Relaxed structures: I4/mmm Ba3In2O6(001) on R-3m Sb2Te2Se(0001)

5 cells of Ba3In2O6(001) on 6 of Sb2Te2Se(0001), with [010] along [1-210]; the film is strained by +4.1% and +0.1% in the plane and −1.4% along its normal. The learned potential PET-MAD placed the film on the substrate, for up to three pairs of terminations. DFT then relaxed up to 6 Å on each side of the interface, with the rest of the substrate held and the rest of the film rigid, and the same atoms of each slab alone.

The interface (45 Ba, 30 In, 90 O, 36 Sb, 18 Se and 36 Te atoms), relaxed in r2SCAN+rVV10:
255
Lattice="4.1991 0 0 0 21.8191 0 0 0 76.8" pbc="T T F"
Te 0.005 -0.001 8.372
Te 2.104 3.635 8.372
Te 0.005 7.272 8.372
Te 2.104 10.908 8.372
Te 0.005 14.545 8.372
Te 2.104 18.181 8.372
Sb 2.103 1.214 10.096
Sb 0.004 4.85 10.096
Sb 2.103 8.486 10.096
Sb 0.004 12.123 10.096
Sb 2.103 15.759 10.096
Sb 0.004 19.396 10.096
Se 0.006 2.427 11.892
Se 2.105 6.063 11.892
Se 0.006 9.7 11.892
Se 2.105 13.336 11.892
Se 0.006 16.973 11.892
Se 2.105 20.609 11.892
Sb 0 0 13.686
Sb 2.1 3.636 13.686
Sb 0 7.273 13.686
Sb 2.1 10.91 13.686
Sb 0 14.546 13.686
Sb 2.1 18.183 13.686
Te 2.1 1.212 15.421
Te 0 4.849 15.421
Te 2.1 8.485 15.421
Te 0 12.122 15.421
Te 2.1 15.758 15.421
Te 0 19.395 15.421
Te 0 2.424 18.529
Te 2.1 6.061 18.529
Te 0 9.697 18.529
Te 2.1 13.334 18.529
Te 0 16.97 18.529
Te 2.1 20.607 18.529
Sb 0 0 20.264
Sb 2.1 3.636 20.264
Sb 0 7.273 20.264
Sb 2.1 10.91 20.264
Sb 0 14.546 20.264
Sb 2.1 18.183 20.264
Se 2.1 1.212 22.045
Se 0 4.849 22.045
Se 2.1 8.485 22.045
Se 0 12.122 22.045
Se 2.1 15.758 22.045
Se 0 19.395 22.045
Sb 0 2.424 23.826
Sb 2.1 6.061 23.826
Sb 0 9.697 23.826
Sb 2.1 13.334 23.826
Sb 0 16.97 23.826
Sb 2.1 20.607 23.826
Te 0 0 25.561
Te 2.1 3.636 25.561
Te 0 7.273 25.561
Te 2.1 10.91 25.561
Te 0 14.546 25.561
Te 2.1 18.183 25.561
Te 2.1 1.212 28.67
Te 0 4.849 28.67
Te 2.1 8.485 28.67
Te 0 12.122 28.67
Te 2.1 15.758 28.67
Te 0 19.395 28.67
Sb 0 2.424 30.404
Sb 2.1 6.061 30.404
Sb 0 9.697 30.404
Sb 2.1 13.334 30.404
Sb 0 16.97 30.404
Sb 2.1 20.607 30.404
Se 4.172 0.014 32.192
Se 2.106 3.632 32.211
Se 0 7.256 32.21
Se 2.097 10.904 32.192
Se 4.186 14.558 32.176
Se 2.127 18.205 32.177
Sb 4.145 12.133 33.932
Sb 2.171 1.193 34.043
Sb 4.125 4.822 34.007
Sb 2.149 8.469 33.957
Sb 2.151 15.78 33.955
Sb 4.131 19.408 34.015
Te 2.058 6.098 35.731
Te 0.041 9.738 35.66
Te 2.057 13.35 35.657
Te 0.024 16.949 35.714
Te 0.017 2.431 35.798
Te 2.084 20.58 35.805
O 1.133 3.148 38.722
O 1.027 7.501 38.739
O 1.099 11.896 38.745
O 1.09 16.266 38.736
O 1.048 20.614 38.72
Ba 3.17 0.639 39.059
Ba 3.24 4.987 39.06
Ba 3.129 9.339 39.088
Ba 3.219 13.713 39.085
Ba 3.165 18.09 39.074
In 1.101 2.933 40.765
In 1.07 7.287 40.777
In 1.085 11.658 40.778
In 1.085 16.028 40.773
In 1.073 20.394 40.764
O 1.087 0.783 41.078
O 1.083 5.136 41.09
O 1.078 9.504 41.093
O 1.085 13.881 41.1
O 1.079 18.25 41.09
O 3.2 2.965 41.188
O 3.169 7.328 41.207
O 3.184 11.699 41.211
O 3.184 16.075 41.201
O 3.173 20.435 41.186
Ba 3.185 0.782 42.937
Ba 3.181 5.142 42.939
Ba 3.181 9.508 42.943
Ba 3.182 13.875 42.942
Ba 3.18 18.239 42.939
O 3.182 2.964 44.666
O 3.182 7.328 44.666
O 3.182 11.692 44.666
O 3.182 16.056 44.666
O 3.182 20.419 44.666
O 1.083 0.783 44.759
O 1.083 5.147 44.759
O 1.083 9.511 44.759
O 1.083 13.875 44.759
O 1.083 18.238 44.759
In 1.082 2.965 45.085
In 1.082 7.329 45.085
In 1.082 11.693 45.085
In 1.082 16.057 45.085
In 1.082 20.421 45.085
Ba 3.182 0.783 46.807
Ba 3.182 5.147 46.807
Ba 3.182 9.511 46.807
Ba 3.182 13.874 46.807
Ba 3.182 18.238 46.807
O 1.082 2.964 47.154
O 1.082 7.328 47.154
O 1.082 11.692 47.154
O 1.082 16.056 47.154
O 1.082 20.419 47.154
O 3.182 0.783 49.326
O 3.182 5.147 49.326
O 3.182 9.51 49.326
O 3.182 13.874 49.326
O 3.182 18.238 49.326
Ba 1.082 2.965 49.672
Ba 1.082 7.329 49.672
Ba 1.082 11.692 49.672
Ba 1.082 16.056 49.672
Ba 1.082 20.42 49.672
In 3.182 0.783 51.394
In 3.182 5.147 51.394
In 3.182 9.511 51.394
In 3.182 13.874 51.394
In 3.182 18.238 51.394
O 3.182 2.965 51.72
O 3.182 7.329 51.72
O 3.182 11.692 51.72
O 3.182 16.056 51.72
O 3.182 20.42 51.72
O 1.082 0.782 51.813
O 1.082 5.146 51.813
O 1.082 9.51 51.813
O 1.082 13.874 51.813
O 1.082 18.237 51.813
Ba 1.082 2.965 53.551
Ba 1.082 7.329 53.551
Ba 1.082 11.693 53.551
Ba 1.082 16.056 53.551
Ba 1.082 20.42 53.551
O 1.082 0.782 55.289
O 1.082 5.146 55.289
O 1.082 9.51 55.289
O 1.082 13.874 55.289
O 1.082 18.238 55.289
O 3.182 2.965 55.383
O 3.182 7.329 55.383
O 3.182 11.693 55.383
O 3.182 16.056 55.383
O 3.182 20.42 55.383
In 3.182 0.783 55.709
In 3.182 5.147 55.709
In 3.182 9.511 55.709
In 3.182 13.875 55.709
In 3.182 18.239 55.709
Ba 1.082 2.965 57.43
Ba 1.082 7.329 57.43
Ba 1.082 11.693 57.43
Ba 1.082 16.056 57.43
Ba 1.082 20.42 57.43
O 3.182 0.782 57.777
O 3.182 5.146 57.777
O 3.182 9.51 57.777
O 3.182 13.874 57.777
O 3.182 18.238 57.777
O 1.082 2.965 59.949
O 1.082 7.329 59.949
O 1.082 11.692 59.949
O 1.082 16.056 59.949
O 1.082 20.42 59.949
Ba 3.182 0.783 60.296
Ba 3.182 5.147 60.296
Ba 3.182 9.511 60.296
Ba 3.182 13.874 60.296
Ba 3.182 18.238 60.296
In 1.082 2.965 62.018
In 1.082 7.329 62.018
In 1.082 11.693 62.018
In 1.082 16.056 62.018
In 1.082 20.42 62.018
O 1.083 0.783 62.343
O 1.083 5.147 62.343
O 1.083 9.511 62.343
O 1.083 13.874 62.343
O 1.083 18.238 62.343
O 3.182 2.964 62.437
O 3.182 7.328 62.437
O 3.182 11.692 62.437
O 3.182 16.055 62.437
O 3.182 20.419 62.437
Ba 3.181 0.782 64.18
Ba 3.181 5.146 64.18
Ba 3.181 9.509 64.18
Ba 3.181 13.873 64.18
Ba 3.181 18.237 64.18
O 3.181 2.963 65.904
O 3.181 7.327 65.904
O 3.181 11.691 65.904
O 3.181 16.054 65.904
O 3.181 20.418 65.904
O 1.082 0.783 66.036
O 1.082 5.147 66.036
O 1.082 9.511 66.036
O 1.082 13.874 66.036
O 1.082 18.238 66.036
In 1.083 2.966 66.35
In 1.083 7.33 66.35
In 1.083 11.694 66.35
In 1.083 16.058 66.35
In 1.083 20.422 66.35
Ba 3.183 0.78 68.057
Ba 3.183 5.144 68.057
Ba 3.183 9.508 68.057
Ba 3.183 13.872 68.057
Ba 3.183 18.235 68.057
O 1.075 2.97 68.396
O 1.075 7.334 68.396
O 1.075 11.697 68.396
O 1.075 16.061 68.396
O 1.075 20.425 68.396

The strained slab of I4/mmm Ba3In2O6(001) alone (45 Ba, 30 In and 90 O atoms), relaxed in r2SCAN+rVV10:
165
Lattice="4.1991 0 0 0 21.8191 0 0 0 43.2" pbc="T T F"
O 1.078 3.202 6.777
O 1.081 7.568 6.776
O 1.076 11.928 6.777
O 1.078 16.29 6.776
O 1.076 20.658 6.776
Ba 3.191 0.578 7.098
Ba 3.187 4.941 7.098
Ba 3.192 9.306 7.097
Ba 3.189 13.668 7.098
Ba 3.191 18.03 7.098
In 1.085 2.925 8.806
In 1.086 7.289 8.806
In 1.085 11.651 8.807
In 1.085 16.015 8.807
In 1.085 20.379 8.806
O 1.084 0.785 9.136
O 1.085 5.148 9.136
O 1.084 9.512 9.138
O 1.084 13.875 9.137
O 1.084 18.239 9.135
O 3.184 2.98 9.232
O 3.185 7.344 9.231
O 3.184 11.708 9.232
O 3.184 16.072 9.232
O 3.183 20.435 9.233
Ba 3.183 0.785 10.976
Ba 3.183 5.149 10.976
Ba 3.183 9.512 10.976
Ba 3.183 13.876 10.976
Ba 3.183 18.24 10.976
O 3.182 2.969 12.711
O 3.182 7.333 12.711
O 3.182 11.697 12.711
O 3.182 16.06 12.711
O 3.182 20.424 12.711
O 1.083 0.788 12.804
O 1.083 5.152 12.804
O 1.083 9.515 12.804
O 1.083 13.879 12.804
O 1.083 18.243 12.804
In 1.083 2.97 13.13
In 1.083 7.334 13.13
In 1.083 11.698 13.13
In 1.083 16.061 13.13
In 1.083 20.425 13.13
Ba 3.182 0.788 14.852
Ba 3.182 5.152 14.852
Ba 3.182 9.515 14.852
Ba 3.182 13.879 14.852
Ba 3.182 18.243 14.852
O 1.083 2.969 15.199
O 1.083 7.333 15.199
O 1.083 11.697 15.199
O 1.083 16.06 15.199
O 1.083 20.424 15.199
O 3.182 0.788 17.37
O 3.182 5.151 17.37
O 3.182 9.515 17.37
O 3.182 13.879 17.37
O 3.182 18.243 17.37
Ba 1.083 2.97 17.717
Ba 1.083 7.333 17.717
Ba 1.083 11.697 17.717
Ba 1.083 16.061 17.717
Ba 1.083 20.425 17.717
In 3.182 0.788 19.439
In 3.182 5.152 19.439
In 3.182 9.515 19.439
In 3.182 13.879 19.439
In 3.182 18.243 19.439
O 3.183 2.97 19.765
O 3.183 7.333 19.765
O 3.183 11.697 19.765
O 3.183 16.061 19.765
O 3.183 20.425 19.765
O 1.083 0.787 19.858
O 1.083 5.151 19.858
O 1.083 9.515 19.858
O 1.083 13.878 19.858
O 1.083 18.242 19.858
Ba 1.083 2.97 21.596
Ba 1.083 7.334 21.596
Ba 1.083 11.697 21.596
Ba 1.083 16.061 21.596
Ba 1.083 20.425 21.596
O 1.083 0.787 23.334
O 1.083 5.151 23.334
O 1.083 9.515 23.334
O 1.083 13.879 23.334
O 1.083 18.242 23.334
O 3.183 2.97 23.427
O 3.183 7.334 23.427
O 3.183 11.697 23.427
O 3.183 16.061 23.427
O 3.183 20.425 23.427
In 3.183 0.788 23.753
In 3.183 5.152 23.753
In 3.183 9.516 23.753
In 3.183 13.88 23.753
In 3.183 18.243 23.753
Ba 1.083 2.97 25.475
Ba 1.083 7.334 25.475
Ba 1.083 11.697 25.475
Ba 1.083 16.061 25.475
Ba 1.083 20.425 25.475
O 3.182 0.787 25.822
O 3.182 5.151 25.822
O 3.182 9.515 25.822
O 3.182 13.879 25.822
O 3.182 18.242 25.822
O 1.083 2.97 27.994
O 1.083 7.333 27.994
O 1.083 11.697 27.994
O 1.083 16.061 27.994
O 1.083 20.425 27.994
Ba 3.182 0.788 28.34
Ba 3.182 5.152 28.34
Ba 3.182 9.515 28.34
Ba 3.182 13.879 28.34
Ba 3.182 18.243 28.34
In 1.083 2.97 30.063
In 1.083 7.334 30.063
In 1.083 11.697 30.063
In 1.083 16.061 30.063
In 1.083 20.425 30.063
O 1.083 0.788 30.388
O 1.083 5.152 30.388
O 1.083 9.515 30.388
O 1.083 13.879 30.388
O 1.083 18.243 30.388
O 3.182 2.969 30.481
O 3.182 7.333 30.481
O 3.182 11.697 30.481
O 3.182 16.06 30.481
O 3.182 20.424 30.481
Ba 3.181 0.787 32.225
Ba 3.181 5.151 32.225
Ba 3.181 9.514 32.225
Ba 3.181 13.878 32.225
Ba 3.181 18.242 32.225
O 3.182 2.968 33.949
O 3.182 7.332 33.949
O 3.182 11.695 33.949
O 3.182 16.059 33.949
O 3.182 20.423 33.949
O 1.082 0.788 34.081
O 1.082 5.152 34.081
O 1.082 9.515 34.081
O 1.082 13.879 34.081
O 1.082 18.243 34.081
In 1.083 2.971 34.394
In 1.083 7.335 34.394
In 1.083 11.699 34.394
In 1.083 16.063 34.394
In 1.083 20.427 34.394
Ba 3.184 0.785 36.102
Ba 3.184 5.149 36.102
Ba 3.184 9.513 36.102
Ba 3.184 13.876 36.102
Ba 3.184 18.24 36.102
O 1.076 2.975 36.441
O 1.076 7.338 36.441
O 1.076 11.702 36.441
O 1.076 16.066 36.441
O 1.076 20.43 36.441
